Relaxed crystal structures

Ta3O4N (C2/m), relaxed in r2SCAN:
{"group": "C2/m", "cell": {"a": 23.218, "b": 3.134, "c": 5.377, "beta": 94.49}, "sites": [["Ta", "4i", 0.0511, 0, 0.3649], ["Ta", "4i", 0.2509, 0, 0.7343], ["Ta", "4i", 0.4485, 0, 0.1609], ["O", "4i", 0.1008, 0, 0.7064], ["O", "4i", 0.2014, 0, 0.392], ["O", "4i", 0.2892, 0, 0.1023], ["O", "4i", 0.4064, 0, 0.8054], ["N", "2a", 0, 0, 0], ["N", "2d", 0, 0.5, 0.5]]}

Ta3O4N (P-3c1), relaxed in r2SCAN:
{"group": "P-3c1", "cell": {"a": 5.077, "c": 25.504}, "sites": [["Ta", "2b", 0, 0, 0], ["Ta", "4d", "1/3", "2/3", 0.0816], ["Ta", "12g", 0.67, 0.003, 0.1939], ["O", "12g", 0.2892, 0.3305, 0.0459], ["O", "12g", 0.3352, -0.0192, 0.1425], ["N", "6f", 0.335, 0, 0.25]]}

Ta3O4N (C2/m), relaxed in r2SCAN:
{"group": "C2/m", "cell": {"a": 10.458, "b": 3.907, "c": 9.529, "beta": 88.52}, "sites": [["Ta", "4i", 0.1206, 0, 0.0325], ["Ta", "4i", 0.7841, 0, 0.2581], ["Ta", "4i", 0.042, 0, 0.3711], ["O", "4i", 0.6786, 0, 0.0627], ["O", "4i", 0.2306, 0, 0.2421], ["O", "4i", 0.5956, 0, 0.3467], ["N", "4i", 0.9603, 0, 0.1639], ["O", "4i", 0.8559, 0, 0.4425]]}

Ta3O4N (P21/m), relaxed in r2SCAN:
{"group": "P2_1/m", "cell": {"a": 5.851, "b": 25.459, "c": 5.075, "beta": 90.19}, "sites": [["Ta", "4f", 0.157, 0.0019, 0.2281], ["Ta", "4f", 0.6404, 0.0862, 0.2548], ["O", "4f", 0.3933, 0.047, 0.3783], ["O", "4f", 0.6509, 0.0497, 0.9279], ["O", "4f", 0.1064, 0.0403, 0.9245], ["O", "4f", 0.8786, 0.0416, 0.4164], ["O", "4f", 0.4138, 0.1412, 0.0916], ["O", "4f", 0.6495, 0.1408, 0.5642], ["O", "4f", 0.149, 0.1463, 0.5845], ["O", "4f", 0.8842, 0.1412, 0.0942], ["Ta", "4f", 0.3954, 0.1942, 0.4189], ["Ta", "4f", 0.6494, 0.194, 0.9138], ["Ta", "4f", 0.1486, 0.1921, 0.9168], ["Ta", "4f", 0.9024, 0.1942, 0.4185], ["N", "2e", 0.398, 0.25, 0.0823], ["N", "2e", 0.6492, 0.25, 0.5813], ["N", "2e", 0.149, 0.25, 0.5892], ["N", "2e", 0.9, 0.25, 0.0825]]}

Ta3O4N (P-1), relaxed in r2SCAN:
{"group": "P-1", "cell": {"a": 5.074, "b": 5.074, "c": 12.835, "alpha": 86.22, "beta": 97.57, "gamma": 120}, "sites": [["Ta", "1a", 0, 0, 0], ["Ta", "2i", 0.3879, 0.6666, 0.1637], ["Ta", "2i", 0.7996, 0.0032, 0.389], ["Ta", "2i", 0.1266, 0.6669, 0.389], ["Ta", "2i", 0.4628, 0.3302, 0.3889], ["O", "2i", 0.3202, 0.3305, 0.092], ["O", "2i", 0.7001, 0.9591, 0.092], ["O", "2i", 0.0716, 0.7105, 0.092], ["O", "2i", 0.4302, 0.981, 0.2858], ["O", "2i", 0.1143, 0.3542, 0.2858], ["O", "2i", 0.7413, 0.6654, 0.2858], ["N", "1f", 0.5, 0, 0.5], ["N", "2i", 0.1694, 0.3348, 0.5]]}

Ta3O4N (P3c1), relaxed in r2SCAN:
{"group": "P3c1", "cell": {"a": 5.063, "c": 25.664}, "sites": [["Ta", "2a", 0, 0, 0], ["N", "6d", 0.3231, -0.0024, 0.0417], ["Ta", "6d", 0.6631, 0.0035, 0.0924], ["O", "6d", 0.3265, -0.017, 0.146], ["Ta", "2b", "1/3", "2/3", 0.1966], ["O", "6d", 0.3764, 0.3784, 0.2398], ["Ta", "2c", "2/3", "1/3", 0.2777], ["O", "6d", 0.3498, 0.0197, 0.3352], ["Ta", "6d", 0.6642, -0.0028, 0.387], ["O", "6d", 0.3172, 0.0017, 0.4373]]}

Ta3O4N (P321), relaxed in r2SCAN:
{"group": "P321", "cell": {"a": 5.072, "c": 25.544}, "sites": [["Ta", "3e", 0.3306, 0, 0], ["O", "6g", 0.6635, 0.0177, 0.0513], ["Ta", "2d", "2/3", "1/3", 0.1121], ["O", "6g", 0.7105, 0.6695, 0.1478], ["Ta", "2c", 0, 0, 0.1937], ["O", "6g", 0.2899, 0.3305, 0.2395], ["Ta", "2d", "1/3", "2/3", 0.2752], ["O", "6g", 0.3348, -0.0192, 0.336], ["Ta", "6g", 0.6699, 0.0031, 0.3873], ["N", "6g", 0.3334, -0.0015, 0.4434], ["Ta", "3f", 0.6668, 0, 0.5]]}

Ta3O4N (P-1), relaxed in r2SCAN:
{"group": "P-1", "cell": {"a": 5.863, "b": 5.087, "c": 32.446, "alpha": 87.07, "beta": 89.58, "gamma": 89.64}, "sites": [["Ta", "2i", 0.1499, 0.2295, -0.0012], ["O", "2i", 0.3895, 0.3665, 0.0348], ["O", "2i", 0.655, 0.9172, 0.0407], ["O", "2i", 0.1085, 0.9178, 0.0316], ["O", "2i", 0.8776, 0.4063, 0.0331], ["Ta", "2i", 0.6222, 0.2396, 0.0681], ["O", "2i", 0.3987, 0.0868, 0.1084], ["O", "2i", 0.6415, 0.5379, 0.1062], ["O", "2i", 0.0924, 0.5287, 0.1171], ["O", "2i", 0.8823, 0.0398, 0.1136], ["Ta", "2i", 0.1662, 0.1989, 0.1419], ["Ta", "2i", 0.8298, 0.6984, 0.142], ["O", "2i", 0.3608, 0.3504, 0.1829], ["O", "2i", 0.6153, 0.8549, 0.184], ["O", "2i", 0.1168, 0.8584, 0.1785], ["O", "2i", 0.8623, 0.3586, 0.1799], ["Ta", "2i", 0.6611, 0.1774, 0.2194], ["Ta", "2i", 0.3305, 0.6731, 0.2188], ["O", "2i", 0.376, 0.0026, 0.2505], ["O", "2i", 0.588, 0.4867, 0.2455], ["O", "2i", 0.1373, 0.4753, 0.2546], ["O", "2i", 0.8811, 0.0331, 0.255], ["Ta", "2i", 0.1308, 0.1526, 0.2877], ["O", "2i", 0.3729, 0.2936, 0.3283], ["O", "2i", 0.6317, 0.8016, 0.3328], ["O", "2i", 0.1348, 0.8165, 0.3288], ["O", "2i", 0.8942, 0.297, 0.3287], ["Ta", "2i", 0.3848, 0.9541, 0.3709], ["Ta", "2i", 0.6313, 0.4579, 0.3687], ["Ta", "2i", 0.1322, 0.4587, 0.37], ["Ta", "2i", 0.8773, 0.9527, 0.3703], ["N", "2i", 0.3803, 0.2758, 0.414], ["N", "2i", 0.6297, 0.7729, 0.4145], ["N", "2i", 0.1292, 0.7756, 0.4132], ["N", "2i", 0.8801, 0.2757, 0.4127], ["Ta", "2i", 0.3774, 0.9192, 0.4599], ["Ta", "2i", 0.6282, 0.4196, 0.459], ["Ta", "2i", 0.1263, 0.4316, 0.4583], ["Ta", "2i", 0.8792, 0.9324, 0.4584], ["N", "2i", 0.1183, 0.7487, 0.5003]]}

Ta3O4N (P63/m), relaxed in r2SCAN:
{"group": "P6_3/m", "cell": {"a": 5.078, "c": 25.501}, "sites": [["Ta", "2b", 0, 0, 0], ["Ta", "4f", "1/3", "2/3", 0.0816], ["Ta", "12i", 0.6702, 0.0033, 0.1939], ["O", "12i", 0.2892, 0.3304, 0.0459], ["O", "12i", 0.3349, -0.0197, 0.1425], ["N", "6h", 0.3335, -0.0032, 0.25]]}

Ta3O4N (P-6c2), relaxed in r2SCAN:
{"group": "P-6c2", "cell": {"a": 5.07, "c": 25.607}, "sites": [["Ta", "2a", 0, 0, 0], ["Ta", "4h", "1/3", "2/3", 0.0822], ["Ta", "12l", 0.6702, 0.0033, 0.1941], ["O", "12l", 0.2874, 0.3293, 0.0465], ["O", "12l", 0.335, -0.0193, 0.1429], ["N", "6k", 0.3335, -0.0031, 0.25]]}

Ta3O4N (P21/m), relaxed in r2SCAN:
{"group": "P2_1/m", "cell": {"a": 4.949, "b": 9.085, "c": 12.061, "beta": 99.15}, "sites": [["Ta", "2e", 0.0458, 0.25, 0.0432], ["Ta", "2e", 0.7697, 0.25, 0.4571], ["Ta", "2e", 0.9179, 0.25, 0.7122], ["Ta", "4f", 0.0905, 0.0847, 0.2957], ["Ta", "4f", 0.2348, 0.0838, 0.5508], ["Ta", "4f", 0.4142, 0.0706, 0.8756], ["O", "2e", 0.2552, 0.25, 0.2155], ["O", "2e", 0.5428, 0.25, 0.5927], ["O", "2e", 0.6798, 0.25, 0.9465], ["O", "2e", 0.8094, 0.25, 0.2985], ["O", "4f", 0.132, 0.5895, 0.873], ["O", "4f", 0.2901, 0.5777, 0.2246], ["O", "4f", 0.3266, 0.0804, 0.0403], ["O", "4f", 0.459, 0.086, 0.4119], ["N", "2e", 0.1574, 0.25, 0.8806], ["N", "4f", 0.1994, 0.0786, 0.7142]]}
